Relaxed structures: Pb3W on amorphous HfSiO4

The learned potential PET-MAD made the oxide and the electrode by melting and quenching. DFT then relaxed the atoms toward forces of 0.1 eV/Å.

A periodic stack of oxide and electrode (Hf19O76Pb34Si19W11), relaxed in r2SCAN:
159
Lattice="10.5 0 0 0 10.5 0 0 0 27.5688" pbc="T T T"
Si 10.461 1.904 0.289
O 2.339 9.384 0.318
O 7.434 7.567 0.457
Hf 9.486 8.548 0.656
O 5.353 9.386 0.782
O 10.373 6.838 0.964
O 6.04 5.136 1.315
O 4.086 6.914 1.307
Hf 6.012 1.006 1.416
Si 6.647 8.638 1.407
O 7.694 9.913 1.465
O 3.833 1.07 1.644
O 3.438 4.315 1.725
Hf 1.875 0.09 1.89
O 0.065 1.75 1.88
Si 4.516 5.506 1.924
O 8.883 4.883 1.992
O 10.425 9.731 1.952
Si 9.834 6.146 2.327
O 7.791 1.893 2.369
O 5.559 2.688 2.546
Hf 7.265 3.905 2.553
Hf 3.63 2.674 2.843
O 8.918 7.469 2.79
O 6.442 8.112 2.923
Hf 9.148 0.601 3.069
O 2.543 9.189 3.069
O 4.682 5.593 3.537
O 0.426 5.87 3.452
O 2.022 1.376 3.555
Si 7.824 8.121 3.832
O 8.281 9.611 4.132
O 7.209 4.601 4.337
Si 2.74 8.799 4.625
O 9.602 1.446 4.744
O 3.93 2.282 4.808
O 4.04 7.83 4.851
Si 4.256 6.225 4.974
Si 2.689 1.281 5.088
O 7.671 7.134 5.082
O 1.455 8.005 5.198
Hf 1.013 6.088 5.328
O 3.017 10.22 5.396
O 2.887 5.517 5.465
Si 7.073 5.689 5.535
O 10.257 4.166 5.573
O 5.518 5.892 5.948
O 1.689 1.855 6.203
Hf 10.301 2.21 6.388
O 7.967 5.185 6.772
Si 9.551 4.823 6.948
O 10.455 6.156 7.053
O 9.706 3.53 7.888
Pb 5.144 2.812 8.076
Pb 4.651 9.853 8.058
Pb 7.549 0.753 8.523
Pb 0.046 0.142 8.885
Pb 3.246 5.09 9.329
Pb 8.941 8.001 9.392
Pb 2.812 1.288 9.752
Pb 6.818 5.202 9.754
Pb 2.678 8.407 10.295
Pb 6.096 8.704 10.493
Pb 0.337 5.727 10.6
Pb 9.314 2.89 10.829
Pb 5.875 2.113 11.136
W 8.409 0.094 11.351
Pb 4.71 6.08 11.861
Pb 2.578 3.423 12.01
Pb 0.701 10.373 12.108
W 3.623 0.684 12.606
Pb 8.874 8.01 12.598
Pb 7.366 4.654 13.022
W 4.197 8.703 12.995
W 6.355 10.238 13.064
W 7.973 1.625 13.414
Pb 1.387 7.03 13.407
Pb 0.104 3.77 13.93
W 5.407 2.215 14.11
W 2.196 9.957 14.639
W 2.858 2.004 14.742
Pb 6.474 7.901 14.846
Pb 10.046 0.519 15.104
Pb 4.057 4.776 15.216
W 3.448 7.787 15.212
W 4.61 10.425 15.269
W 7.087 0.378 15.573
Pb 7.752 3.258 16.124
Pb 9.552 5.805 16.354
Pb 1.42 3.58 16.887
Pb 1.02 8.222 16.909
Pb 5.006 2.252 17.265
Pb 8.28 8.799 17.33
Pb 2.208 0.603 17.519
Pb 6.355 6.004 17.455
Pb 5.017 9.117 17.799
Pb 3.158 6.23 17.955
Pb 9.13 1.341 18.06
O 6.424 6.388 20.057
O 7.329 9.181 20.473
O 4.819 0.238 20.779
Si 7.046 7.628 20.858
O 5.661 4.015 21.417
O 3.014 6.23 21.364
Hf 4.952 5.933 21.566
O 8.387 7.099 21.633
O 2.271 10.274 21.675
Si 3.653 0.574 21.803
O 8.395 3.506 21.81
O 0.46 6.857 21.944
O 5.772 7.857 21.909
Hf 6.335 10.068 21.948
O 9.968 9.3 21.975
O 6.985 1.497 22.15
Si 6.808 3.18 22.116
O 3.357 2.114 22.198
O 1.377 4.367 22.257
Si 1.742 5.931 22.299
Si 9.68 7.749 22.297
O 0.291 1.72 22.759
Hf 0.832 10.254 22.984
O 4.445 10.379 23.188
Hf 8.988 2.426 23.327
Hf 1.985 2.893 23.378
O 4.8 5.791 23.506
O 7.325 9.285 23.596
O 6.901 3.42 23.755
O 2.039 6.289 23.884
O 9.486 7.776 23.983
O 1.475 8.936 24.362
O 2.394 0.935 24.477
O 9.919 3.556 24.63
Si 3.978 0.422 24.664
Si 8.032 8.34 24.666
O 2.829 3.875 24.825
O 10.331 0.34 24.96
O 8.011 1.467 25.009
O 4.932 1.608 25.08
Hf 3.781 5.592 25.109
O 7.486 6.986 25.296
Hf 0.831 7.175 25.299
Hf 6.354 2.839 25.611
Si 8.939 0.393 25.782
O 3.728 9.784 25.799
O 10.181 5.737 25.988
O 8.31 9.383 25.959
Si 9.575 4.266 26.058
O 5.349 4.515 26.076
Hf 1.614 10.148 26.091
O 2.531 6.949 26.312
O 5.068 7.015 26.263
O 7.951 4.301 26.359
O 0.215 8.683 26.634
Hf 6.681 5.971 26.776
O 10.238 3.365 27.245
O 9.289 0.87 27.296
O 1.361 1.214 27.381
O 6.403 1.892 27.413
Hf 3.859 8.159 27.386

A periodic stack of oxide and electrode (Hf19O76Pb34Si19W11), relaxed in r2SCAN:
159
Lattice="10.5 0 0 0 10.5 0 0 0 27.2528" pbc="T T T"
Hf 9.475 4.556 0.062
O 1.024 4.422 0.193
O 2.221 10.084 0.36
O 4.716 0.55 0.513
O 8.513 0.861 0.472
O 3.483 5.01 0.548
O 1.19 7.305 0.545
Hf 5.194 9.067 0.749
O 2.81 2.392 0.835
Si 2.334 3.976 0.998
O 7.034 8.633 1.006
Hf 0.752 9.163 1.254
O 9.613 2.994 1.567
Hf 8.127 7.113 1.595
Si 9.333 1.428 1.747
O 5.299 3.527 1.917
O 6.464 6.046 2.028
O 0.158 0.567 2.095
Hf 4.414 1.836 2.073
O 9.118 5.324 2.052
O 4.409 8.599 2.487
O 2.205 4.083 2.596
O 9.588 8.313 2.589
Si 5.945 4.739 2.818
O 8.43 1.485 3.145
O 2.031 9.503 3.146
O 5.833 0.845 3.183
O 7.172 4.001 3.558
Hf 9.104 3.955 3.556
Si 3.394 8.756 3.69
O 3.346 1.579 3.774
Si 7.28 0.584 3.905
O 4.811 5.152 3.92
O 7.7 9.522 3.903
Si 1.484 4.038 4.013
Hf 1.223 0.669 4.127
O 0.55 2.671 4.116
O 0.39 5.227 4.135
Si 9.202 8.884 4.095
O 2.938 7.43 4.497
O 10.147 10.076 4.587
O 4.108 9.691 4.857
O 2.599 4.132 5.144
O 9.163 7.608 5.085
Hf 4.915 1.401 5.268
Si 4.148 4.618 5.289
O 6.896 1.105 5.378
O 8.954 4.516 5.505
O 4.918 3.294 5.796
O 1.931 0.107 5.888
Hf 10.036 6.064 5.909
Si 2.868 7.026 6.092
O 4.028 5.889 6.32
Si 3.301 9.883 6.333
O 1.402 6.502 6.438
O 4.3 0.494 6.933
O 3.206 8.391 6.951
Pb 8.014 2.683 7.961
Pb 7.961 9.876 8.134
Pb 5.486 4.484 8.791
Pb 0.577 9.352 9.132
Pb 9.412 6.385 9.315
Pb 6.283 7.492 9.586
Pb 3.177 1.846 9.823
Pb 1.917 5.617 9.822
Pb 0.189 2.46 9.93
Pb 6.171 0.991 10.09
Pb 3.223 8.41 10.814
Pb 7.883 3.523 11.029
Pb 8.816 9.966 11.195
Pb 4.305 4.37 11.549
W 0.351 7.79 11.847
W 1.296 0.025 11.889
W 10.395 4.974 12.029
Pb 7.9 6.952 12.227
W 1.908 2.732 12.585
Pb 4.147 0.597 12.745
W 10.007 2.382 13.028
W 2.054 5.619 13.009
Pb 7.376 0.993 13.793
W 1.827 8.55 13.814
W 10.22 10.111 13.826
Pb 4.641 7.237 13.892
W 10.234 7.021 14.165
Pb 8.035 4.446 14.335
W 1.548 1.151 14.61
W 0.585 4.19 14.604
Pb 3.635 3.49 14.843
Pb 7.941 8.472 15.309
Pb 3.884 9.883 15.635
Pb 2.16 6.525 16.012
Pb 9.517 1.757 16.177
Pb 5.882 6.162 16.75
Pb 0.429 9.234 16.701
Pb 6.604 0.368 16.927
Pb 9.428 5.729 16.872
Pb 1.408 3.448 17.318
Pb 4.895 3.131 17.633
Pb 2.646 0.748 18.092
Pb 7.712 8.273 18.511
Pb 4.57 8.536 18.595
Pb 3.246 5.704 18.798
O 10.38 1.197 20.372
O 0.604 9.022 20.547
O 9.78 3.854 20.757
O 4.398 3.064 21.066
O 7.265 4.837 21.12
O 9.437 6.49 21.056
Si 0.024 10.346 21.244
Si 0.029 2.539 21.331
O 1.664 2.767 21.422
Si 8.838 5.026 21.442
O 9.094 9.63 21.774
Si 3.181 2.44 21.935
Hf 5.553 4.404 22.033
Hf 0.077 7.754 22.045
O 3.371 0.857 22.23
O 4.326 5.876 22.376
O 2.102 8.24 22.538
O 0.844 0.074 22.678
O 9.765 2.037 22.682
O 0.941 6.023 22.991
O 9.06 4.924 23.066
O 3.442 3.259 23.35
O 6.567 0.221 23.543
Hf 2.909 6.671 23.483
Hf 8.193 9.544 23.51
Hf 2.749 9.964 23.451
O 6.941 8.015 23.64
O 6.297 4 23.776
O 0.755 3.605 23.895
Si 10.469 4.977 23.856
O 9.746 8.157 23.952
O 4.223 8.263 24.022
Hf 0.28 1.703 24.381
Si 5.708 7.93 24.68
O 4.28 0.501 24.94
Si 3.137 3.58 24.911
O 1.706 0.193 24.988
Si 5.892 0.314 24.987
O 9.035 0.294 24.951
O 2.938 5.209 25.024
O 1.781 7.478 25.202
O 10.181 5.503 25.366
O 5.719 6.465 25.368
O 2.058 2.537 25.544
Hf 6.052 4.501 25.616
O 6.019 9.273 25.693
O 4.47 3.267 25.804
O 6.812 1.357 25.864
O 9.536 2.475 25.917
Hf 10.357 7.598 25.851
Si 8.431 1.277 26.15
Hf 2.993 0.966 26.511
O 7.604 4.153 26.706
Hf 2.716 6.541 26.805
O 4.111 7.825 26.996
O 10.069 9.186 26.965
O 8.947 6.634 27.126

A periodic stack of oxide and electrode (Hf19O76Pb34Si19W11), relaxed in r2SCAN:
159
Lattice="10.5 0 0 0 10.5 0 0 0 26.9234" pbc="T T T"
Hf 1.601 2.473 0.28
O 3.62 5.803 0.323
O 10.19 2.235 0.426
Hf 0.466 6.919 0.817
Si 2.685 9.577 0.832
O 8.585 10.202 0.843
O 5.76 7.592 1.105
O 1.831 8.254 1.136
Si 5.608 9.194 1.291
O 1.786 0.371 1.407
O 9.362 7.632 1.461
O 4.074 9.528 1.653
O 7.991 3.104 1.812
Hf 4.734 6.138 1.846
O 2.617 2.979 1.937
O 5.165 3.983 2.023
O 0.763 5.353 2.008
Si 6.753 3.866 2.528
O 6.547 9.623 2.531
Hf 8.674 9.134 2.598
Si 3.978 2.93 2.724
O 4.809 1.57 2.789
O 6.931 5.487 2.755
Si 1.107 0.287 2.986
O 0.024 9.621 3.08
O 0.368 1.688 3.276
O 3.63 6.751 3.313
Si 0.463 5.389 3.586
Hf 9.048 2.295 3.696
O 8.159 0.561 3.768
O 9.348 5.197 3.795
O 6.816 3.042 3.917
O 8.101 7.62 3.919
O 2.362 0.008 3.953
Hf 6.067 0.628 3.981
Si 7.94 6.051 4.038
O 3.776 3.601 4.187
O 1.076 6.785 4.164
O 1.172 4.189 4.429
Si 2.645 6.943 4.611
O 4.851 9.747 4.588
Si 3.326 9.857 5.098
Si 2.606 4.133 5.215
O 7.261 5.368 5.34
O 2.819 8.331 5.389
O 8.835 2.737 5.545
O 2.969 5.681 5.6
O 5.865 1.602 5.781
Hf 7.002 3.468 5.991
O 3.326 0.315 6.386
O 2.666 3.161 6.476
Hf 4.22 2.014 6.973
O 5.391 3.681 7.152
Pb 4.907 5.785 8.399
Pb 8.033 5.607 8.823
Pb 8.243 2.262 8.881
Pb 3.148 8.491 9.367
Pb 6.444 8.688 9.497
Pb 2.033 0.994 9.556
Pb 5.274 1.122 9.706
Pb 0.382 3.832 9.718
Pb 0.178 7.06 9.662
Pb 9.609 9.964 10.005
Pb 3.275 4.493 10.623
Pb 6.463 3.937 11.054
Pb 8.209 6.927 11.836
Pb 5.001 6.993 11.85
Pb 9.458 1.987 11.903
W 3.877 10.002 11.954
W 3.996 1.976 12.17
Pb 1.89 7.833 12.395
W 1.469 0.286 12.456
Pb 7.012 10.086 12.536
W 1.672 2.834 12.609
Pb 0.233 5.426 12.989
Pb 7.143 2.71 14.061
Pb 4.104 4.223 14.16
W 4.727 8.714 14.188
W 4.836 0.81 14.276
W 2.329 9.78 14.642
W 7.569 7.881 14.705
W 2.544 1.782 14.773
Pb 9.873 9.916 14.893
Pb 10.347 2.988 15.202
W 6.9 10.059 15.649
Pb 0.026 6.785 15.944
Pb 3.126 6.807 15.887
Pb 7.253 5.285 16.16
W 5.824 7.894 16.383
Pb 5.218 2.42 16.807
Pb 4.107 10.107 17.205
Pb 1.139 0.578 17.322
Pb 8.47 1.27 17.343
Pb 2.439 3.707 17.338
Pb 8.343 8.277 17.703
Pb 9.949 4.289 17.992
Pb 4.915 5.919 18.41
Pb 7.063 3.738 19.057
O 1.842 5.498 20.024
O 1.162 8.456 20.074
Si 1.205 6.896 20.543
O 3.982 0.44 20.688
O 10.135 6.531 20.673
O 9.332 9.748 20.707
O 6.664 9.892 20.65
O 1.326 0.31 21.057
O 2.461 2.712 21.131
Si 0.402 9.484 21.132
O 4.638 8.403 21.344
Si 5.135 9.928 21.292
Si 2.68 1.134 21.407
Si 7.969 9.26 21.447
O 7.388 4.798 21.677
O 7.903 7.662 21.833
Hf 1.984 4.523 21.855
O 10.133 3.864 21.963
O 2.091 6.938 21.967
O 3.943 5.163 22.057
Hf 9.022 5.773 22.078
O 8.46 1.769 22.547
O 0.244 8.822 22.616
O 5.976 2.571 22.729
Hf 5.7 4.465 22.697
O 5.317 0.018 22.794
Hf 4.126 7.254 22.886
Si 9.661 2.69 22.995
O 7.758 9.738 23.014
O 2.89 1.053 23.091
O 0.437 1.749 23.293
O 0.456 5.732 23.295
O 5.894 6.375 23.413
O 2.832 8.852 23.54
Hf 6.907 1.091 23.579
O 2.288 3.591 23.793
Hf 1.24 7.607 23.83
Hf 7.232 7.883 23.942
Si 1.861 2.026 23.972
O 8.573 6.295 24.058
O 5.278 8.533 24.349
O 2.925 6.438 24.403
O 9.263 3.378 24.484
Hf 4.038 10.098 24.532
O 4.965 4.128 24.7
O 5.167 1.357 24.987
Hf 10.012 5.219 25.137
O 7.891 0.965 25.507
O 1.883 1.49 25.466
O 7.965 8.77 25.543
Hf 3.138 4.856 25.573
Si 5.12 2.812 25.722
O 0.41 7.025 25.683
O 1.263 4.333 26.188
O 3.072 9.725 26.215
Si 7.71 10.091 26.438
O 3.711 3.024 26.494
O 6.461 3.056 26.548
Hf 8.485 2.882 26.636
O 8.937 4.816 26.691
O 6.107 9.992 26.886

A periodic stack of oxide and electrode (Hf19O76Pb34Si19W11), relaxed in r2SCAN:
159
Lattice="10.5 0 0 0 10.5 0 0 0 26.9242" pbc="T T T"
Hf 2.834 6.02 0.002
O 4.775 6.302 0.014
O 8.326 2.841 0.186
O 2.956 4.124 0.282
Si 9.807 2.345 0.529
O 8.8 7.298 0.518
O 2.523 0.36 0.611
O 9.77 0.712 0.734
O 5.675 3.26 0.739
Hf 3.951 2.286 0.757
O 0.66 5.395 0.755
Si 7.197 3.487 1.156
Hf 0.03 7.167 1.288
O 7.533 5.028 1.35
O 6.079 8.14 1.426
O 0.711 9.335 1.924
O 8.562 9.376 1.884
O 5.078 1.053 2.047
O 10.296 2.943 1.978
O 2.548 6.376 2.01
Si 2.269 10.053 2.013
Hf 1.622 4.173 2.135
Si 9.83 10.304 2.105
O 2.68 2.6 2.237
O 3.439 8.989 2.182
Hf 7.564 6.773 2.254
O 7.431 2.53 2.58
O 9.465 6.681 2.999
Si 6.034 1.744 3.145
O 2.14 0.428 3.349
Hf 5.014 8.934 3.399
O 9.855 0.645 3.465
Si 2.844 6.454 3.647
O 6.698 5.691 3.719
O 0.403 4.37 3.857
O 2.833 4.816 3.896
O 7.018 8.242 3.869
O 6.54 0.426 4.007
Hf 9.482 2.771 3.971
O 4.199 7.235 4.017
O 5.381 2.828 4.11
O 1.454 7.013 4.283
Si 2.81 0.454 4.846
O 4.132 10.027 4.766
O 8.655 4.426 4.898
Hf 10.257 6.126 4.917
Si 7.277 5.295 5.139
O 9.528 8.734 5.115
Si 7.946 8.332 5.197
O 0.354 2.212 5.311
O 3.117 1.968 5.368
O 8.46 1.36 5.46
Hf 1.849 3.769 5.475
Hf 10.257 0.146 5.625
Si 7.028 0.583 5.593
O 8.095 6.734 5.712
O 1.647 10.292 5.776
Hf 4.943 3.087 6.033
O 7.252 9.52 6.092
O 6.291 4.597 6.171
O 0.661 5.138 6.317
O 6.001 1.393 6.486
O 3.412 4.271 6.522
Pb 3.89 6.622 8.17
Pb 3.28 9.741 8.713
Pb 9.887 10.401 8.772
Pb 4.147 2.352 9.039
Pb 6.395 8.6 9.24
Pb 0.863 2.535 9.29
Pb 8.9 4.398 9.448
Pb 7.419 1.593 9.464
Pb 9.636 7.466 9.599
Pb 5.894 5.108 9.909
Pb 2.651 4.936 10.561
W 5.182 0.397 10.972
Pb 2.2 0.318 11.439
Pb 3.918 7.952 11.366
W 8.162 9.838 11.48
W 4.826 3.057 11.834
Pb 7.404 6.985 12.018
Pb 9.885 2.151 12.076
Pb 10.342 5.344 12.212
W 7.007 1.473 12.53
W 7.097 4.049 12.536
Pb 0.348 8.472 12.473
W 6.065 9.405 12.843
W 4.21 1.276 13.432
Pb 2.801 3.887 13.842
W 8.842 10.204 13.855
W 5.834 3.273 14.535
Pb 1.2 0.903 14.585
W 8.362 2.101 14.665
Pb 3.784 9.095 14.987
W 6.266 0.736 15.075
Pb 8.388 5.02 15.124
Pb 6.921 8.173 15.343
Pb 1.256 5.721 15.919
Pb 0.094 8.578 15.933
Pb 4.848 5.405 16.327
Pb 3.967 2.107 16.617
Pb 0.054 2.871 16.744
Pb 8.552 0.201 17.047
Pb 7.119 3.176 17.412
Pb 8.497 6.772 17.594
Pb 3.159 7.63 17.726
Pb 5.441 9.903 17.73
Pb 1.631 0.336 17.788
Pb 2.673 4.385 18.552
O 9.718 8.579 20.062
O 7.481 10.07 20.567
O 5.916 1.665 20.671
O 3.971 3.487 20.809
Si 8.946 9.674 21.026
Si 6.32 0.308 21.449
O 10.198 6.201 21.403
Si 10.323 7.772 21.394
O 9.894 0.348 21.529
Si 5.348 2.964 21.473
O 5.059 9.775 21.527
O 0.961 3.59 21.595
O 6.506 4.057 21.75
O 1.102 8.552 21.934
O 2.35 1.018 22.205
Hf 2.662 2.967 22.32
O 9.003 8.498 22.304
O 2.478 5.418 22.645
Hf 0.425 4.996 22.839
O 3.86 7.737 22.785
Hf 0.9 10.437 22.778
O 6.848 0.623 22.94
Si 4.952 8.93 22.912
O 4.78 2.539 22.988
O 6.386 8.281 23.219
Si 3.523 6.309 23.461
Hf 6.537 4.564 23.658
O 4.824 5.519 23.936
O 7.958 5.869 23.911
O 9.878 3.742 24.015
O 0.156 6.886 24.134
Hf 8.068 7.786 24.065
O 4.498 10.007 24.075
O 1.868 3.354 24.198
O 0.346 1.159 24.262
O 1.685 9.232 24.541
Hf 5.922 1.311 24.591
Si 0.438 2.713 24.684
O 6.728 3.056 24.836
O 2.672 6.716 24.869
Si 1.26 7.69 24.948
O 9.085 9.037 25.276
Hf 3.202 10.156 25.662
O 4.126 1.438 25.779
O 6.709 7.954 25.881
O 6.834 0.293 26.055
O 0.368 2.732 26.326
O 4.203 8.749 26.488
O 1.288 7.686 26.588
Hf 7.957 9.377 26.786
Si 5.427 7.763 26.87

A periodic stack of oxide and electrode (Hf19O76Pb34Si19W11), relaxed in r2SCAN:
159
Lattice="10.5 0 0 0 10.5 0 0 0 28.1699" pbc="T T T"
O 1.403 9.841 0.096
O 10.214 2.942 0.214
Hf 8.324 6.098 0.162
O 4.434 8.387 0.393
O 6.973 4.721 0.543
Si 5.678 3.816 0.842
O 4.265 4.724 0.96
O 9.371 0.085 1.181
Hf 0.886 6.697 1.448
O 3.01 6.676 1.641
O 7.537 7.373 1.678
Si 1.645 9.923 1.711
Hf 9.914 1.963 1.834
O 9.665 5.771 1.91
Hf 7.778 9.365 1.856
Si 4.568 8.993 1.97
O 5.922 9.919 1.974
O 3.18 9.81 2.145
O 1.693 4.644 2.222
Si 3.243 5.161 2.225
O 0.732 8.663 2.224
O 5.774 3.077 2.255
O 1.098 0.831 2.361
O 8.115 2.047 2.565
O 4.754 7.954 3.162
Si 7.02 2.987 3.313
O 8.777 8.68 3.519
O 0.081 2.867 3.599
O 7.586 4.493 3.55
O 3.972 4.888 3.607
Hf 7.919 6.447 3.579
O 1.236 6.716 3.569
Hf 0.434 4.896 3.975
O 3.213 1.939 4.31
Hf 0.069 8.203 4.309
Hf 1.397 1.471 4.374
O 1.44 9.858 4.532
O 6.504 2.235 4.633
O 9.578 6.299 4.681
O 6.722 7.079 4.931
O 1.882 4.512 5.207
Si 3.488 4.903 5.202
Hf 4.985 7.89 5.171
O 4.551 10.078 5.174
Hf 4.776 1.903 5.497
O 3.749 6.425 5.656
O 4.339 3.786 5.985
Si 1.241 9.922 6.23
O 0.864 1.006 6.252
O 0.161 8.722 6.268
Si 4.229 9.967 6.808
O 2.623 9.633 7.003
O 5.044 8.614 7.1
O 4.604 0.971 7.278
Pb 8.672 4.299 7.903
Pb 5.764 5.078 8.936
Pb 2.756 6.704 8.898
Pb 7.348 7.99 9.014
Pb 10.13 6.53 9.448
Pb 8.065 0.569 9.832
Pb 0.355 2.006 10.027
Pb 1.235 9.445 10.104
Pb 5.444 2.113 10.193
Pb 4.545 9.226 10.495
Pb 8.255 3.651 10.918
Pb 3.644 6.205 11.722
Pb 6.74 6.498 11.66
Pb 2.907 1.403 11.792
Pb 0.85 4.834 11.881
Pb 10.004 7.893 12.37
Pb 7.087 10.426 12.7
W 2.395 9.026 12.954
Pb 10.296 0.717 13.051
W 4.883 8.504 13.477
Pb 5.872 3.247 13.57
W 7.428 7.615 14.099
Pb 9.125 3.431 14.211
W 2.331 6.731 14.244
W 4.937 6.032 14.462
W 3.219 0.326 14.596
Pb 2.9 3.67 14.85
Pb 10.041 6.374 15.121
W 1.155 9.366 15.086
W 5.763 10.116 15.245
W 7.288 5.452 15.313
W 3.469 8.312 15.827
Pb 8.701 9.55 16
W 6.004 7.753 16.283
Pb 0.823 1.461 16.532
Pb 6.995 2.03 16.493
Pb 5.324 4.889 17.403
Pb 1.631 6.272 17.421
Pb 4.001 0.52 17.542
Pb 9.253 3.673 17.608
Pb 8.343 6.633 17.987
Pb 2.689 3.424 18.135
Pb 1.427 9.217 18.13
Pb 6.944 9.707 18.496
Pb 4.296 7.822 18.763
O 10.022 9.584 20.836
O 5.352 5.753 21.046
O 8.084 7.518 21.099
O 2.007 1.167 21.521
Si 9.385 8.325 21.635
Hf 0.167 0.645 21.892
O 3.833 3.107 21.87
O 9.593 2.277 22.045
O 7.964 4.432 21.976
O 0.043 7.256 21.998
Hf 7.014 6.126 22.064
Hf 3.964 5.03 22.178
O 2.265 5.952 22.22
Si 3.163 1.77 22.478
Si 9.223 3.712 22.679
O 0.014 4.671 22.675
Si 0.779 6.095 22.827
O 4.303 0.684 22.863
O 8.934 9.089 23.027
O 6.338 9.037 23.458
O 5.358 5.756 23.583
O 0.502 0.094 23.703
O 7.787 6.846 23.808
O 2.442 2.172 23.907
Si 7.768 8.439 23.929
Hf 5.561 0.169 24.223
O 6.998 1.475 24.173
O 8.764 3.482 24.274
O 3.539 4.414 24.431
O 0.856 6.443 24.418
Si 7.418 2.802 24.984
Si 5.034 4.969 24.972
Si 2.501 3.277 25.063
O 6.131 3.79 25.071
Si 0.839 10.318 25.222
O 1.02 3.73 25.43
O 8.005 8.97 25.469
O 2.416 10.317 25.514
O 0.268 8.858 25.812
O 4.805 0.973 25.921
O 5.503 9.105 26.186
O 10.446 0.759 26.265
Hf 0.719 6.894 26.291
O 8.056 2.576 26.44
O 4.746 5.697 26.364
O 3.182 2.921 26.488
Hf 9.89 3.37 26.508
O 2.691 7.819 26.581
Si 6.974 8.61 26.688
O 9.6 5.348 26.845
Hf 3.623 9.703 26.943
Si 4.28 1.928 27.123
O 7.114 7.073 27.104
Hf 9.917 9.736 27.555
O 5.442 2.794 27.803
O 1.705 5.908 27.805
Hf 3.668 6.575 27.79
O 7.765 9.433 27.89
O 10.082 7.649 28.041
O 3.658 0.823 28.108

A periodic stack of oxide and electrode (Hf19O76Pb34Si19W11), relaxed in r2SCAN:
159
Lattice="10.5 0 0 0 10.5 0 0 0 26.9784" pbc="T T T"
O 2.869 7.96 0.246
O 4.898 3.369 0.251
Si 3.312 3.721 0.263
O 6.878 4.974 0.256
Si 6.044 6.385 0.261
Si 2.501 9.541 0.311
Si 6.516 3.397 0.405
O 2.834 5.271 0.496
O 7.004 7.575 0.731
O 10.174 5.663 0.927
Si 9.965 9.907 0.983
O 6.351 10.334 0.959
O 3.609 10.386 1.131
Si 3.256 6.685 1.235
O 1.129 9.863 1.216
O 4.854 6.446 1.377
O 2.756 2.914 1.572
O 9.235 8.71 1.737
O 7.216 2.863 1.754
O 9.726 0.753 1.858
Si 5.011 10.486 1.927
Hf 7.324 8.752 2.273
O 0.034 2.922 2.389
O 2.505 7 2.607
Hf 10.456 4.875 2.713
O 5.008 1.266 2.865
Hf 8.614 2.208 2.944
O 5.211 9.16 2.87
Hf 0.951 0.908 3.07
Si 2.869 3.384 3.112
O 7.788 0.108 3.406
O 1.875 4.607 3.416
O 4.353 3.723 3.657
O 2.484 2.007 3.928
O 8.89 4.141 3.86
O 7.088 7.662 3.913
O 1.217 9.818 4.119
O 0.145 6.337 4.174
O 4.557 6.583 4.308
O 10.126 1.436 4.49
Hf 2.381 6.509 4.594
Hf 4.488 1.547 4.785
O 7.476 2.192 4.772
Si 7.428 0.539 4.931
Hf 4.904 8.612 4.883
O 5.941 0.061 5.282
Hf 4.853 4.807 5.293
Si 7.251 7.103 5.443
O 3.519 10.442 5.427
O 6.938 5.478 5.572
O 3.187 8.039 5.65
Si 10.123 6.676 5.701
Hf 8.456 3.929 5.869
O 3.038 5.13 5.851
O 8.752 7.512 5.853
O 8.516 0.114 6.042
Hf 1.801 9.498 5.98
Si 9.843 1.087 6.106
O 4.983 2.933 6.073
O 0.892 7.569 6.143
O 6.133 7.908 6.273
O 9.802 5.253 6.394
O 0.562 0.33 6.788
O 9.46 2.496 6.765
Pb 6.786 3.574 8.693
Pb 6.039 0.315 8.816
Pb 3.778 2.861 9.038
Pb 3.072 9.26 9.01
Pb 3.853 6.209 9.787
Pb 0.589 7.173 10.124
Pb 8.519 9.322 10.114
Pb 1.293 4.135 10.444
Pb 7.533 6.293 10.441
Pb 8.982 2.995 10.682
Pb 0.861 0.472 10.753
W 5.437 8.763 11.016
Pb 3.869 0.985 11.514
Pb 5.552 3.874 11.776
W 2.761 8.575 11.828
Pb 7.127 0.739 12.12
W 4.845 6.767 12.539
W 2.221 6.132 12.735
Pb 9.698 5.376 12.89
W 7.418 8.024 12.959
Pb 10.22 8.846 13.127
W 4.872 9.388 13.37
Pb 9.92 1.893 13.693
W 2.08 10.257 13.695
Pb 2.487 3.093 13.795
W 6.911 5.789 13.826
W 2.767 7.88 14.558
W 3.947 5.536 14.667
Pb 5.859 2.891 14.996
Pb 7.284 10.132 15.082
W 5.444 7.577 15.193
Pb 1.093 5.593 15.873
Pb 8.541 7.231 15.974
Pb 3.968 10.442 15.972
Pb 8.874 3.778 16.169
Pb 0.759 9.022 16.546
Pb 0.996 1.639 16.594
Pb 6.156 5.258 17.108
Pb 3.317 3.748 17.2
Pb 3.457 7.271 17.477
Pb 8.521 0.726 17.678
Pb 5.531 1.642 18.126
Pb 6.491 8.653 18.079
Pb 2.824 0.089 18.895
O 9.196 3.896 19.898
Pb 4.369 8.196 20.298
O 8.976 6.585 20.517
O 9.815 1.003 20.729
O 1.708 2.243 20.708
Si 8.405 5.04 20.723
O 6.825 4.895 20.912
Hf 10.355 2.868 21.169
O 7.475 0.171 21.688
O 3.699 3.651 21.691
O 5.88 2.246 22.03
Si 2.558 2.614 22.05
Si 9.639 6.615 22.036
Si 8.976 0.637 22.059
O 9.277 4.962 22.216
Hf 5.528 4.195 22.29
O 0.705 6.869 22.26
Si 6.273 0.807 22.586
O 9.009 2.228 22.68
O 5.08 10.24 22.714
O 1.237 3.414 22.782
O 8.781 7.58 22.99
O 2.918 1.456 23.146
O 9.633 10.194 23.155
O 4.398 5.468 23.49
O 6.291 7.249 23.521
O 1.716 9.329 23.489
O 6.824 4.126 23.84
Hf 1.707 7.31 23.913
Hf 3.53 10.192 23.978
O 7.024 1.134 24.061
O 3.723 7.897 24.149
Si 7.706 7.646 24.213
Si 4.93 6.766 24.255
Hf 8.129 2.951 24.455
Hf 1.018 3.392 24.778
Hf 0.238 10.118 24.774
O 0.177 1.617 24.904
O 1.2 5.54 24.886
O 7.465 9.067 24.941
O 0.319 7.908 25.247
O 9.63 4.096 25.301
O 8.255 6.598 25.315
O 4.871 10.465 25.464
Hf 6.706 0.122 25.845
O 5.285 6.567 25.823
O 2.191 10.138 25.826
O 2.587 3.167 25.931
Hf 10.015 6.071 25.988
O 7.161 2.376 26.237
O 9.518 10.124 26.447
